Relaxed point defects in In2SeS2 (Fddd)

Each is one defect in a periodic cell, named by the atoms that it adds and removes. Nearby atoms may have rearranged, and its site needn't be the most stable one. Unless it was free, the lattice is the bulk crystal's, which may come from another functional.

Cl in place of one S atom (ClIn24S23Se12, charge +1), relaxed in r2SCAN:
60
Lattice="-11.2018 0 0 -5.6009 -11.3224 0 -5.6009 0 11.4021" pbc="T T T"
In -15.407 -10.378 1.021
S -6.806 -10.434 1.031
S -12.795 -10.295 1.004
S -12.378 -6.682 1.004
S -7.208 -6.542 1.04
S -6.806 -2.89 1.031
S -12.807 -2.787 1.024
In -4.207 -2.848 1.022
In -9.797 -6.467 1.104
Se -9.791 -8.565 2.812
Se -15.408 -8.377 2.843
Se -9.782 -1.066 2.796
In -12.598 -0.946 2.841
Se -4.215 -0.816 2.808
In -12.595 -8.494 2.858
In -7 -8.493 2.869
Se -4.183 -4.829 2.851
In -12.61 -4.695 2.874
In -6.984 -4.718 2.864
Se -9.81 -4.537 2.919
In -6.995 -0.953 2.854
In -15.388 -10.409 4.618
In -4.188 -2.794 4.643
S -12.796 -10.43 4.664
S -17.982 -10.336 4.694
S -7.187 -6.656 4.692
In -9.794 -6.602 4.676
S -12.404 -6.55 4.668
S -12.792 -2.844 4.681
S -6.785 -2.786 4.676
S -9.619 -0.989 6.628
In -18.201 -8.502 6.741
S -9.6 -8.439 6.727
S -9.981 -4.789 6.742
In -12.595 -4.701 6.721
S -15.206 -4.628 6.696
In -7.007 -0.971 6.725
S -4.399 -0.96 6.709
S -15.591 -8.55 6.78
In -15.435 -10.521 8.427
In -15.381 -6.554 8.44
In -9.848 -10.372 8.524
Se -12.657 -10.279 8.536
Se -12.614 -6.716 8.536
In -9.813 -6.617 8.548
In -15.392 -2.807 8.528
Se -18.165 -10.461 8.624
Se -18.134 -6.54 8.614
Se -6.978 -2.952 8.561
In -9.781 -2.855 8.552
Se -12.605 -2.73 8.564
S -9.621 -0.99 10.342
S -15.608 -0.882 10.344
In -18.331 -8.487 10.437
Cl -15.497 -8.515 10.423
S -9.706 -8.548 10.356
S -15.218 -4.847 10.358
In -12.604 -4.733 10.381
S -9.994 -4.685 10.365
In -7.014 -0.939 10.371
